Relaxed structures from a DFT study of an adatom of O on free-standing monolayer 1T-HfSe2

They can include metastable forms and reference structures, such as a clean host or a free molecule. Learned potentials proposed many of the starting structures, and made any amorphous part.

A slab (Hf36OSe72, charge +2), relaxed in r2SCAN+rVV10:
109
Lattice="22.5286 0 0 -11.2643 19.5103 0 0 0 19" pbc="T T F"
Se 20.644 1.178 7.201
Se 1.846 1.085 7.276
Se 5.621 1.103 7.303
Se 9.39 1.11 7.314
Se 13.159 1.112 7.318
Se 16.959 1.075 7.327
Se 15.038 4.347 7.332
Se 0.013 4.368 7.296
Se 3.762 4.355 7.311
Se 7.518 4.361 7.334
Se 11.274 4.359 7.337
Se 18.775 4.368 7.309
Se -1.869 7.603 7.323
Se 1.894 7.608 7.328
Se 16.906 7.602 7.332
Se -3.747 10.846 7.318
Se 0.017 10.849 7.32
Se 15.027 10.849 7.338
Se -5.632 14.095 7.307
Se -1.869 14.102 7.298
Se 1.904 14.098 7.324
Se 13.139 14.079 7.332
Se -7.506 17.353 7.296
Se -3.751 17.367 7.29
Se -0.003 17.374 7.295
Se 3.725 17.4 7.292
Se 5.649 7.613 7.356
Se 9.401 7.614 7.373
Se 13.154 7.602 7.355
Se 7.549 10.84 7.385
Se 3.784 10.861 7.362
Se 11.268 10.87 7.391
Se 5.698 14.107 7.444
Se 7.553 17.261 7.412
Se 11.231 17.268 7.37
Se 9.372 14.261 7.576
Hf 3.722 0.014 8.841
Hf 1.867 3.236 8.839
Hf -1.86 3.271 8.838
Hf -1.891 16.279 8.846
Hf 5.539 16.372 8.831
Hf 11.155 19.476 8.819
Hf 7.502 0.014 8.86
Hf 11.27 0.023 8.871
Hf 15.046 0.064 8.88
Hf 16.932 3.246 8.862
Hf 5.628 3.258 8.872
Hf 9.391 3.264 8.889
Hf 13.158 3.274 8.884
Hf -3.743 6.517 8.892
Hf 0.013 6.52 8.881
Hf 3.754 6.502 8.89
Hf 7.52 6.511 8.918
Hf 11.288 6.511 8.911
Hf 15.042 6.518 8.898
Hf 5.626 9.748 8.944
Hf -5.62 9.772 8.893
Hf -1.869 9.771 8.879
Hf 1.885 9.777 8.891
Hf 13.164 9.785 8.91
Hf 7.587 12.92 8.924
Hf -7.497 13.031 8.897
Hf -3.746 13.026 8.864
Hf 0.008 13.025 8.866
Hf 3.768 13.034 8.934
Hf -9.398 16.277 8.863
Hf -5.643 16.277 8.851
Hf 1.844 16.284 8.865
Hf 7.675 19.486 8.877
Hf 9.435 9.746 8.97
Hf 11.283 13.062 8.954
Hf 9.381 16.487 9.291
O 9.432 18.601 9.544
Se -0.013 2.139 10.395
Se 18.826 2.144 10.421
Se 3.74 2.174 10.416
Se 7.506 2.175 10.433
Se 11.277 2.182 10.44
Se 15.049 2.192 10.447
Se -1.86 5.422 10.429
Se 1.88 5.41 10.428
Se 16.922 5.415 10.443
Se -3.735 8.689 10.447
Se 0.009 8.686 10.443
Se -5.605 11.944 10.442
Se -1.868 11.947 10.428
Se -7.469 15.203 10.433
Se -3.742 15.201 10.413
Se -0.01 15.201 10.42
Se 3.703 15.228 10.44
Se -5.649 18.45 10.408
Se -1.879 18.444 10.417
Se -9.448 18.476 10.404
Se 1.886 18.457 10.421
Se 5.687 18.472 10.423
Se 5.629 5.417 10.451
Se 9.401 5.421 10.465
Se 13.165 5.426 10.462
Se 3.749 8.675 10.469
Se 7.518 8.668 10.492
Se 11.305 8.672 10.496
Se 15.048 8.681 10.461
Se 1.866 11.942 10.455
Se 5.635 11.927 10.494
Se 9.418 11.923 10.537
Se 13.186 11.931 10.483
Se 11.435 15.173 10.528
Se 7.205 15.12 10.623
Se 8.63 16.534 11.799

A slab (Hf36OSe72, charge +1, net moment 1 μB), relaxed in r2SCAN+rVV10:
109
Lattice="22.5286 0 0 -11.2643 19.5103 0 0 0 19" pbc="T T F"
Se 1.852 14.077 7.649
Se 5.65 1.093 7.716
Se 9.395 1.098 7.689
Se 13.145 1.103 7.722
Se 3.772 4.345 7.716
Se 7.533 4.348 7.699
Se 11.298 4.352 7.735
Se 1.857 7.563 7.703
Se 5.649 7.585 7.686
Se 9.419 7.605 7.733
Se -3.781 10.823 7.74
Se -0.03 10.812 7.684
Se 3.745 10.817 7.662
Se 7.528 10.831 7.718
Se -1.915 14.077 7.684
Se 5.634 14.078 7.683
Se -3.784 17.336 7.703
Se -0.023 17.345 7.664
Se 3.745 17.351 7.685
Se 1.888 1.09 7.85
Se 16.913 1.082 7.833
Se -0.026 4.3 7.808
Se 15.067 4.324 7.808
Se -1.894 7.554 7.761
Se 13.166 7.599 7.782
Se 16.903 7.57 7.796
Se 11.279 10.885 7.803
Se 15.009 10.851 7.794
Se -5.668 14.092 7.759
Se 9.393 14.105 7.828
Se -7.553 17.337 7.806
Se 7.537 17.359 7.822
Se 18.798 4.286 7.864
Se 13.111 14.136 7.859
Se 20.718 0.998 8.03
Se 11.223 17.444 8.029
Hf 1.87 9.749 9.232
Hf 5.626 9.75 9.237
Hf -0.019 12.995 9.217
Hf 3.727 12.988 9.208
Hf 1.848 16.243 9.21
Hf 5.579 16.227 9.248
Hf -1.886 16.255 9.233
Hf -0.006 19.507 9.24
Hf 3.804 0.03 9.317
Hf 7.527 0.004 9.253
Hf 1.929 3.278 9.318
Hf 5.664 3.269 9.269
Hf 9.4 3.256 9.262
Hf 13.141 3.251 9.316
Hf 0.013 6.5 9.315
Hf 3.767 6.515 9.252
Hf 7.521 6.512 9.26
Hf 11.271 6.506 9.312
Hf -1.884 9.747 9.284
Hf -5.633 9.754 9.331
Hf 9.386 9.754 9.311
Hf 13.145 9.757 9.35
Hf -3.765 13.004 9.283
Hf 7.48 12.985 9.285
Hf -5.628 16.271 9.313
Hf 3.722 19.495 9.29
Hf 16.893 3.259 9.431
Hf -3.741 6.493 9.358
Hf 15.023 6.504 9.353
Hf -7.511 13.023 9.354
Hf 11.269 12.999 9.425
Hf 9.344 16.195 9.409
Hf 7.436 19.504 9.412
Hf -1.85 3.238 9.455
Hf -9.386 16.288 9.45
Hf 0.128 0.074 9.711
Se 11.252 2.148 10.832
Se 7.538 2.173 10.82
Se 5.652 5.441 10.819
Se 9.382 5.416 10.835
Se 0.014 8.695 10.834
Se 3.753 8.69 10.8
Se 7.488 8.671 10.828
Se -1.866 11.93 10.819
Se 1.861 11.92 10.779
Se 5.576 11.902 10.803
Se 3.693 15.137 10.783
Se -3.728 15.174 10.833
Se -0.01 15.16 10.78
Se -1.863 18.414 10.802
Se 1.832 18.386 10.807
Se 14.98 2.131 10.896
Se 3.831 2.211 10.871
Se 13.131 5.411 10.884
Se 16.898 5.432 10.94
Se -1.854 5.466 10.934
Se 1.93 5.483 10.857
Se -3.739 8.688 10.883
Se 11.252 8.667 10.881
Se 15.025 8.675 10.905
Se -5.611 11.928 10.881
Se 9.336 11.907 10.89
Se 13.153 11.918 10.936
Se 7.361 15.08 10.89
Se -7.458 15.171 10.93
Se 5.477 18.342 10.893
Se -5.551 18.438 10.856
Se 18.771 2.132 10.991
Se 0.12 2.369 11.033
Se 11.232 15.188 10.986
Se -9.153 18.427 11.031
O 10.192 18.891 11.014
Se 8.659 18.004 11.351

A slab (Hf36OSe72), relaxed in r2SCAN+rVV10:
109
Lattice="22.5286 0 0 -11.2643 19.5103 0 0 0 19" pbc="T T F"
Se 20.65 1.086 7.147
Se 7.508 17.342 7.147
Se 11.264 17.342 7.147
Se 1.95 1.126 7.172
Se 5.649 1.092 7.242
Se 13.126 1.093 7.245
Se 16.825 1.126 7.174
Se 0.009 4.345 7.211
Se 3.77 4.346 7.242
Se 15.003 4.346 7.244
Se 18.763 4.345 7.212
Se -1.878 7.592 7.228
Se 1.885 7.589 7.239
Se 16.888 7.589 7.241
Se -3.757 10.838 7.238
Se 0.001 10.839 7.237
Se 3.757 10.832 7.239
Se 7.509 10.822 7.243
Se 11.265 10.822 7.243
Se 15.016 10.832 7.24
Se 9.386 14.01 7.173
Se -5.629 14.089 7.228
Se -1.877 14.093 7.237
Se 1.874 14.09 7.228
Se 5.629 14.078 7.211
Se 13.144 14.078 7.211
Se -7.497 17.347 7.21
Se -3.75 17.349 7.239
Se -0.005 17.35 7.24
Se 3.742 17.348 7.212
Se 9.388 1.092 7.255
Se 7.515 4.339 7.261
Se 11.259 4.339 7.262
Se 5.639 7.585 7.254
Se 9.387 7.582 7.261
Se 13.136 7.584 7.255
Hf 0.06 0.035 8.636
Hf 18.712 0.035 8.639
Hf 9.385 16.188 8.641
Hf -1.877 3.248 8.748
Hf 5.636 16.262 8.747
Hf 13.138 16.261 8.746
Hf 7.51 0.002 8.806
Hf 11.262 0.003 8.807
Hf 1.877 3.261 8.784
Hf 5.634 3.253 8.808
Hf 9.387 3.253 8.821
Hf 13.142 3.253 8.811
Hf 16.898 3.26 8.786
Hf -3.754 6.503 8.782
Hf -0.002 6.504 8.781
Hf 3.756 6.504 8.805
Hf 7.51 6.504 8.821
Hf 11.263 6.504 8.821
Hf 15.017 6.504 8.807
Hf -5.633 9.755 8.798
Hf -1.878 9.756 8.792
Hf 1.878 9.756 8.797
Hf 5.632 9.752 8.805
Hf 9.387 9.755 8.81
Hf 13.141 9.753 8.806
Hf -7.509 13.009 8.781
Hf -3.755 13.007 8.792
Hf -0.001 13.007 8.792
Hf 3.753 13.009 8.781
Hf 7.499 13.002 8.786
Hf 11.272 13.003 8.785
Hf -5.633 16.257 8.78
Hf -1.877 16.26 8.797
Hf 1.878 16.257 8.782
Hf -7.502 19.506 8.785
Hf 3.745 19.506 8.787
Se 9.388 18.429 10.182
Se -0.014 2.126 10.286
Se 18.788 2.126 10.287
Se 3.742 2.161 10.344
Se 15.031 2.161 10.347
Se -1.877 5.398 10.325
Se 1.867 5.414 10.347
Se 16.907 5.414 10.348
Se -3.752 8.666 10.347
Se -0.003 8.665 10.346
Se -5.636 11.929 10.347
Se -1.877 11.924 10.349
Se 1.881 11.929 10.346
Se 5.632 11.936 10.347
Se 9.387 11.938 10.345
Se 13.141 11.936 10.347
Se -7.529 15.187 10.324
Se -3.762 15.176 10.346
Se 0.006 15.176 10.347
Se 3.774 15.186 10.325
Se 7.538 15.209 10.288
Se 11.236 15.208 10.287
Se -9.431 18.435 10.285
Se -5.643 18.421 10.347
Se 1.888 18.421 10.349
Se 5.677 18.435 10.288
Se 7.505 2.164 10.37
Se 11.267 2.164 10.371
Se 5.626 5.419 10.369
Se 9.387 5.42 10.379
Se 13.147 5.419 10.371
Se 3.751 8.674 10.36
Se 7.507 8.677 10.37
Se 11.266 8.678 10.37
Se 15.023 8.674 10.361
Se -1.878 18.422 10.361
O 9.383 18.429 11.853

A slab (Hf36OSe72), relaxed in r2SCAN+rVV10:
109
Lattice="22.5286 0 0 -11.2643 19.5103 0 0 0 19" pbc="T T F"
Se 11.172 17.29 7.211
Se 20.65 1.066 7.305
Se -0.018 4.343 7.34
Se 18.755 4.322 7.348
Se -1.901 7.582 7.344
Se -3.778 10.823 7.343
Se 14.983 10.834 7.348
Se -5.659 14.037 7.322
Se 9.349 14.077 7.34
Se 13.111 14.146 7.342
Se 7.463 17.344 7.332
Se 1.95 1.105 7.386
Se 9.368 1.124 7.422
Se 13.105 1.089 7.402
Se 16.868 1.085 7.355
Se 3.762 4.348 7.368
Se 7.482 4.328 7.428
Se 11.23 4.337 7.415
Se 14.987 4.332 7.379
Se 1.866 7.589 7.36
Se 5.613 7.593 7.384
Se 9.363 7.592 7.396
Se 13.112 7.584 7.376
Se 16.868 7.577 7.357
Se -0.019 10.843 7.352
Se 3.736 10.844 7.367
Se 7.485 10.842 7.373
Se 11.239 10.849 7.365
Se -1.902 14.112 7.37
Se 1.852 14.103 7.365
Se 5.605 14.093 7.364
Se -7.462 17.414 7.423
Se -0.04 17.363 7.405
Se 3.721 17.351 7.373
Se -3.805 17.395 7.48
Se 5.493 0.991 7.597
Hf -11.19 19.435 8.821
Hf 15.017 0.004 8.933
Hf 18.787 0.004 8.876
Hf 7.546 0.118 8.947
Hf 1.86 3.234 8.894
Hf 16.889 3.249 8.915
Hf 20.652 3.219 8.88
Hf -0.014 6.487 8.906
Hf 3.722 6.504 8.941
Hf 7.466 6.511 8.949
Hf 11.244 6.523 8.95
Hf 15.006 6.503 8.93
Hf 18.764 6.493 8.904
Hf -1.894 9.736 8.899
Hf 1.851 9.755 8.916
Hf 5.605 9.76 8.935
Hf 9.357 9.77 8.933
Hf 13.112 9.758 8.918
Hf 16.874 9.751 8.908
Hf -3.764 12.97 8.911
Hf -0.025 13.007 8.912
Hf 3.732 13.008 8.921
Hf 7.486 13.012 8.926
Hf 11.247 13.041 8.883
Hf 14.948 12.997 8.893
Hf -5.698 16.125 8.858
Hf 1.848 16.256 8.93
Hf 5.603 16.263 8.918
Hf 9.351 16.266 8.86
Hf -9.457 16.414 8.878
Hf 11.272 -0.001 8.99
Hf 5.571 3.243 8.974
Hf 9.37 3.303 9.012
Hf 13.128 3.26 8.96
Hf -1.915 16.26 8.973
Hf -7.713 19.391 9.288
O -9.571 18.379 9.539
Se -0.009 2.082 10.427
Se -5.676 11.921 10.449
Se -7.59 15.2 10.434
Se 11.264 15.244 10.436
Se 9.429 18.43 10.415
Se 11.259 2.18 10.529
Se 15.02 2.169 10.491
Se 18.775 2.153 10.451
Se 3.673 2.302 10.546
Se -1.893 5.391 10.45
Se 1.836 5.433 10.473
Se 5.601 5.446 10.516
Se 13.129 5.435 10.502
Se 16.887 5.416 10.472
Se 9.362 5.458 10.531
Se -3.776 8.663 10.459
Se -0.029 8.671 10.463
Se 3.724 8.685 10.485
Se 7.487 8.695 10.497
Se 11.245 8.694 10.494
Se 14.997 8.68 10.472
Se -1.898 11.907 10.465
Se 1.85 11.925 10.471
Se 5.607 11.937 10.484
Se 13.106 11.945 10.466
Se 9.381 11.956 10.471
Se -3.782 15.111 10.474
Se -0.015 15.162 10.493
Se 3.736 15.179 10.48
Se 7.503 15.194 10.457
Se -1.891 18.433 10.526
Se 1.875 18.421 10.509
Se 5.641 18.435 10.464
Se 7.487 2.195 10.563
Se -5.44 18.197 10.642
Se -7.414 18.681 11.789

A slab (Hf36OSe72), relaxed in r2SCAN+rVV10:
109
Lattice="22.5286 0 0 -11.2643 19.5103 0 0 0 19" pbc="T T F"
Se 5.658 1.094 7.706
Se 9.399 1.096 7.694
Se 13.143 1.099 7.729
Se 3.777 4.352 7.706
Se 7.538 4.351 7.698
Se 11.298 4.352 7.736
Se 1.861 7.571 7.706
Se 5.649 7.591 7.694
Se 9.419 7.607 7.735
Se -3.775 10.826 7.742
Se -0.025 10.818 7.698
Se 3.746 10.821 7.68
Se 7.524 10.831 7.728
Se -1.908 14.078 7.698
Se 1.855 14.077 7.671
Se 5.631 14.076 7.697
Se -3.776 17.335 7.707
Se -0.019 17.343 7.681
Se 3.741 17.348 7.697
Se 1.891 1.091 7.823
Se 16.904 1.079 7.826
Se -0.024 4.307 7.787
Se 15.063 4.322 7.8
Se 18.792 4.289 7.846
Se -1.892 7.561 7.756
Se 13.163 7.599 7.776
Se 16.902 7.572 7.787
Se 11.276 10.883 7.8
Se 15.009 10.85 7.787
Se -5.661 14.09 7.756
Se 9.387 14.099 7.825
Se 13.111 14.129 7.845
Se -7.545 17.335 7.787
Se 7.531 17.355 7.814
Se 20.71 1 8
Se 11.221 17.435 8
Hf 1.87 9.748 9.246
Hf -0.019 12.995 9.237
Hf 3.727 12.987 9.23
Hf 1.847 16.243 9.231
Hf -1.887 16.255 9.247
Hf 3.805 0.031 9.294
Hf 7.528 0.004 9.254
Hf 13.14 3.249 9.315
Hf 1.931 3.279 9.294
Hf 5.664 3.269 9.26
Hf 9.4 3.256 9.261
Hf -3.739 6.493 9.344
Hf 0.015 6.5 9.307
Hf 3.768 6.516 9.254
Hf 7.52 6.511 9.261
Hf 11.269 6.506 9.311
Hf 15.023 6.505 9.343
Hf -1.883 9.747 9.288
Hf -5.631 9.755 9.323
Hf 5.627 9.751 9.251
Hf 9.384 9.754 9.314
Hf 13.146 9.757 9.342
Hf -7.509 13.025 9.344
Hf -3.764 13.005 9.288
Hf 7.48 12.986 9.297
Hf 5.578 16.227 9.255
Hf -5.628 16.272 9.307
Hf -0.006 19.507 9.252
Hf 3.722 19.494 9.298
Hf -1.85 3.238 9.423
Hf 16.894 3.259 9.417
Hf 11.27 12.999 9.417
Hf 9.347 16.197 9.392
Hf -9.386 16.288 9.422
Hf 7.438 19.506 9.393
Hf 0.128 0.073 9.671
Se 7.533 2.174 10.815
Se 11.252 2.153 10.834
Se 5.65 5.436 10.815
Se 9.382 5.416 10.833
Se 1.924 5.473 10.845
Se 0.01 8.686 10.836
Se 3.751 8.682 10.808
Se 7.491 8.667 10.833
Se -1.872 11.926 10.828
Se 1.86 11.917 10.796
Se 5.579 11.9 10.817
Se 3.698 15.141 10.797
Se -3.736 15.175 10.836
Se -0.013 15.161 10.796
Se -5.562 18.439 10.845
Se -1.869 18.417 10.809
Se 1.831 18.391 10.818
Se 14.985 2.137 10.892
Se 3.825 2.207 10.85
Se 13.134 5.413 10.877
Se 16.899 5.43 10.926
Se -1.857 5.457 10.915
Se -3.744 8.682 10.875
Se 11.255 8.666 10.877
Se 15.024 8.674 10.895
Se -5.617 11.925 10.875
Se 9.344 11.908 10.891
Se 13.153 11.919 10.926
Se 7.368 15.084 10.89
Se -7.467 15.172 10.915
Se 5.483 18.348 10.89
Se 18.777 2.133 10.97
Se 0.115 2.361 11.001
Se 11.236 15.195 10.969
Se -9.161 18.428 11.001
O 10.195 18.893 10.979
Se 8.664 18.008 11.329

A slab (Hf36OSe72), relaxed in HSE06:
109
Lattice="22.623 0 0 -11.3115 19.5921 0 0 0 19" pbc="T T F"
Se 5.675 1.098 7.723
Se 9.437 1.101 7.689
Se 13.202 1.106 7.722
Se 3.788 4.365 7.723
Se 7.565 4.368 7.698
Se 11.346 4.371 7.728
Se 1.868 7.598 7.707
Se 5.672 7.622 7.69
Se 9.458 7.64 7.728
Se -3.79 10.873 7.733
Se -0.024 10.862 7.685
Se 3.765 10.867 7.669
Se 7.559 10.881 7.722
Se -1.916 14.14 7.686
Se 1.866 14.139 7.657
Se 5.661 14.137 7.692
Se -3.798 17.411 7.708
Se -0.018 17.419 7.669
Se 3.762 17.426 7.692
Se 16.976 1.09 7.827
Se -0.024 4.315 7.818
Se 15.131 4.343 7.798
Se -1.895 7.588 7.758
Se 13.221 7.634 7.77
Se 16.978 7.603 7.785
Se 11.327 10.932 7.799
Se 15.073 10.902 7.785
Se -5.688 14.157 7.759
Se 9.432 14.157 7.828
Se -7.586 17.414 7.818
Se 7.569 17.431 7.825
Se 1.891 1.091 7.882
Se 18.884 4.303 7.863
Se 13.168 14.202 7.864
Se 20.821 0.992 8.073
Se 11.27 17.535 8.073
Hf 1.88 9.791 9.237
Hf 5.651 9.792 9.243
Hf 3.745 13.045 9.219
Hf -0.017 13.052 9.222
Hf -1.892 16.325 9.237
Hf 1.858 16.313 9.218
Hf -0.006 19.59 9.243
Hf 3.824 0.034 9.331
Hf 7.56 0.006 9.258
Hf 1.942 3.295 9.331
Hf 5.69 3.285 9.274
Hf 9.44 3.271 9.257
Hf 13.195 3.266 9.309
Hf 0.017 6.528 9.318
Hf 3.785 6.544 9.258
Hf 7.553 6.54 9.257
Hf 11.318 6.535 9.303
Hf 15.088 6.535 9.339
Hf -5.652 9.798 9.318
Hf -1.888 9.79 9.28
Hf 9.426 9.795 9.309
Hf 13.204 9.798 9.34
Hf 7.512 13.037 9.298
Hf -3.777 13.062 9.28
Hf -5.649 16.342 9.319
Hf 5.606 16.298 9.252
Hf 3.735 19.579 9.297
Hf 18.764 0 9.41
Hf 16.962 3.278 9.423
Hf -3.752 6.524 9.35
Hf -7.538 13.081 9.351
Hf 11.32 13.05 9.424
Hf 9.382 16.251 9.411
Hf -1.859 3.255 9.465
Hf -9.422 16.355 9.465
Hf 0.137 0.079 9.781
Se 7.575 2.185 10.821
Se 11.302 2.163 10.828
Se 9.425 5.441 10.829
Se 5.68 5.467 10.821
Se 0.013 8.733 10.834
Se 3.77 8.728 10.805
Se 7.524 8.707 10.829
Se -1.874 11.979 10.818
Se 1.869 11.972 10.784
Se 5.602 11.952 10.812
Se -3.742 15.236 10.835
Se -0.009 15.225 10.784
Se 3.714 15.205 10.789
Se -1.868 18.493 10.805
Se 1.841 18.467 10.812
Se 15.042 2.147 10.892
Se 3.854 2.225 10.881
Se 13.189 5.438 10.873
Se -1.866 5.496 10.936
Se 1.939 5.513 10.863
Se 16.967 5.46 10.93
Se -3.757 8.726 10.874
Se 11.304 8.702 10.873
Se 15.09 8.712 10.893
Se -5.633 11.975 10.874
Se 9.381 11.953 10.893
Se 13.212 11.964 10.931
Se -7.485 15.228 10.937
Se 7.398 15.151 10.894
Se 5.509 18.424 10.894
Se -5.568 18.515 10.864
Se 18.837 2.149 10.991
Se 11.28 15.239 10.992
Se 0.122 2.404 11.059
Se -9.168 18.496 11.059
O 10.267 18.988 11.103
Se 8.729 18.103 11.343

A slab (Hf36OSe72, charge -1, net moment 1 μB), relaxed in r2SCAN+rVV10:
109
Lattice="22.5286 0 0 -11.2643 19.5103 0 0 0 19" pbc="T T F"
Se 11.173 17.29 7.205
Se 16.867 1.086 7.349
Se 20.652 1.065 7.301
Se -0.016 4.343 7.334
Se 18.757 4.323 7.347
Se -1.902 7.585 7.337
Se -3.778 10.824 7.34
Se -5.658 14.035 7.318
Se 9.351 14.075 7.329
Se 13.113 14.144 7.34
Se 7.462 17.343 7.326
Se 1.954 1.106 7.382
Se 9.371 1.124 7.422
Se 13.106 1.09 7.407
Se 3.764 4.349 7.368
Se 7.485 4.329 7.428
Se 11.234 4.337 7.42
Se 14.986 4.332 7.378
Se 1.867 7.591 7.358
Se 5.616 7.593 7.378
Se 9.365 7.591 7.398
Se 13.113 7.583 7.37
Se 16.869 7.577 7.359
Se -0.019 10.846 7.354
Se 3.734 10.845 7.362
Se 7.486 10.841 7.369
Se 11.241 10.847 7.361
Se 14.986 10.834 7.35
Se -1.902 14.116 7.377
Se 1.849 14.105 7.362
Se 5.603 14.094 7.361
Se -7.458 17.41 7.422
Se -0.042 17.363 7.411
Se 3.719 17.352 7.375
Se -3.804 17.396 7.493
Se 5.499 0.991 7.6
Hf -11.19 19.432 8.816
Hf 15.015 0.004 8.936
Hf 18.783 0.006 8.871
Hf 1.86 3.239 8.894
Hf 20.651 3.221 8.876
Hf 16.888 3.253 8.914
Hf -0.018 6.491 8.902
Hf 3.723 6.507 8.939
Hf 15.005 6.506 8.932
Hf 18.76 6.494 8.904
Hf -1.897 9.738 8.901
Hf 1.848 9.757 8.914
Hf 5.604 9.762 8.932
Hf 9.36 9.77 8.933
Hf 13.115 9.756 8.92
Hf 16.873 9.751 8.911
Hf -3.764 12.967 8.916
Hf -0.028 13.007 8.916
Hf 3.729 13.009 8.921
Hf 7.483 13.01 8.919
Hf 11.249 13.036 8.881
Hf 14.949 12.994 8.896
Hf -5.697 16.114 8.864
Hf 1.846 16.255 8.937
Hf 5.601 16.263 8.914
Hf 9.35 16.261 8.854
Hf -9.456 16.409 8.871
Hf 11.276 -0.001 8.998
Hf 7.555 0.123 8.956
Hf 5.575 3.245 8.974
Hf 9.376 3.307 9.016
Hf 13.13 3.262 8.967
Hf 7.47 6.513 8.952
Hf 11.249 6.525 8.955
Hf -1.916 16.259 8.982
Hf -7.714 19.39 9.283
O -9.569 18.377 9.533
Se -0.009 2.079 10.422
Se 18.777 2.152 10.45
Se -1.893 5.388 10.446
Se -7.597 15.198 10.435
Se 11.263 15.244 10.433
Se 9.43 18.428 10.412
Se 11.259 2.183 10.538
Se 15.021 2.169 10.493
Se 3.673 2.3 10.544
Se 1.835 5.434 10.474
Se 5.599 5.445 10.516
Se 13.129 5.435 10.507
Se 16.888 5.415 10.481
Se 9.362 5.46 10.542
Se -3.778 8.661 10.46
Se -0.03 8.669 10.465
Se 3.724 8.684 10.482
Se 7.485 8.697 10.498
Se 11.242 8.696 10.496
Se 14.996 8.68 10.48
Se -5.68 11.919 10.452
Se -1.899 11.905 10.477
Se 1.849 11.923 10.472
Se 5.608 11.937 10.487
Se 13.102 11.944 10.475
Se 9.378 11.956 10.467
Se -3.785 15.109 10.485
Se -0.017 15.161 10.5
Se 3.738 15.178 10.483
Se 7.502 15.192 10.452
Se -1.892 18.436 10.536
Se 1.876 18.421 10.522
Se 5.643 18.433 10.463
Se 7.486 2.201 10.568
Se -5.451 18.197 10.64
Se -7.42 18.683 11.795

A slab (Hf36OSe72, charge -1, net moment 1 μB), relaxed in r2SCAN+rVV10:
109
Lattice="22.5286 0 0 -11.2643 19.5103 0 0 0 19" pbc="T T F"
Se 5.66 1.097 7.694
Se 9.404 1.099 7.674
Se 13.152 1.103 7.718
Se 3.779 4.352 7.695
Se 7.543 4.355 7.682
Se 11.306 4.356 7.72
Se -1.888 7.563 7.744
Se 1.865 7.574 7.694
Se 5.653 7.594 7.674
Se 9.425 7.614 7.72
Se -3.772 10.829 7.733
Se -0.02 10.821 7.684
Se 3.752 10.828 7.669
Se 7.532 10.839 7.718
Se -5.659 14.093 7.744
Se -1.903 14.082 7.684
Se 1.864 14.082 7.657
Se 5.639 14.086 7.696
Se -3.772 17.338 7.694
Se -0.011 17.346 7.668
Se 3.754 17.351 7.696
Se 1.899 1.095 7.806
Se 16.913 1.079 7.819
Se -0.019 4.309 7.783
Se 15.07 4.326 7.793
Se 18.798 4.292 7.839
Se 13.171 7.605 7.761
Se 16.907 7.575 7.78
Se 11.281 10.891 7.795
Se 15.014 10.855 7.78
Se 9.392 14.114 7.824
Se 13.116 14.133 7.841
Se -7.54 17.339 7.783
Se 7.537 17.358 7.826
Se 20.706 1.007 7.99
Se 11.228 17.425 7.988
Hf 7.536 0.011 9.24
Hf 11.268 0.003 9.237
Hf 5.669 3.273 9.245
Hf 9.408 3.263 9.244
Hf 3.777 6.52 9.241
Hf 7.529 6.516 9.244
Hf 1.879 9.752 9.232
Hf 5.637 9.758 9.237
Hf -0.01 13.001 9.223
Hf 3.738 12.993 9.223
Hf -1.878 16.261 9.232
Hf 1.858 16.25 9.222
Hf 3.809 0.034 9.29
Hf 1.933 3.28 9.292
Hf 13.146 3.255 9.303
Hf -3.736 6.496 9.341
Hf 0.02 6.503 9.298
Hf 11.278 6.512 9.297
Hf 15.028 6.509 9.337
Hf -5.627 9.758 9.318
Hf -1.877 9.751 9.276
Hf 9.391 9.759 9.304
Hf 13.15 9.761 9.338
Hf -7.506 13.027 9.342
Hf -3.758 13.009 9.276
Hf 7.491 12.995 9.296
Hf 5.588 16.233 9.264
Hf -5.621 16.276 9.298
Hf 3.733 19.501 9.296
Hf 18.709 0 9.404
Hf -1.847 3.241 9.419
Hf 16.897 3.262 9.411
Hf 11.272 13.004 9.414
Hf 9.356 16.209 9.412
Hf -9.379 16.289 9.418
Hf 0.13 0.071 9.645
Se 3.835 2.213 10.841
Se 7.541 2.18 10.8
Se 11.259 2.159 10.819
Se 5.659 5.44 10.801
Se 9.389 5.421 10.824
Se 1.932 5.477 10.84
Se 0.019 8.692 10.824
Se 3.759 8.687 10.795
Se 7.499 8.671 10.82
Se -1.863 11.931 10.819
Se 1.866 11.921 10.785
Se 5.585 11.9 10.814
Se 3.702 15.144 10.795
Se -3.726 15.18 10.823
Se -0.007 15.166 10.784
Se -5.553 18.445 10.839
Se -1.861 18.422 10.795
Se 1.834 18.397 10.814
Se 14.991 2.146 10.889
Se 13.139 5.418 10.87
Se 16.906 5.435 10.928
Se -1.848 5.461 10.91
Se -3.735 8.688 10.869
Se 11.261 8.67 10.87
Se 15.033 8.679 10.889
Se -5.607 11.931 10.869
Se 9.354 11.91 10.891
Se 13.16 11.924 10.929
Se 7.375 15.081 10.9
Se -7.457 15.18 10.91
Se 5.485 18.357 10.899
O 10.193 18.88 10.947
Se 18.788 2.143 10.971
Se 0.123 2.354 10.993
Se 11.251 15.202 10.974
Se -9.16 18.438 10.994
Se 8.66 18.016 11.343
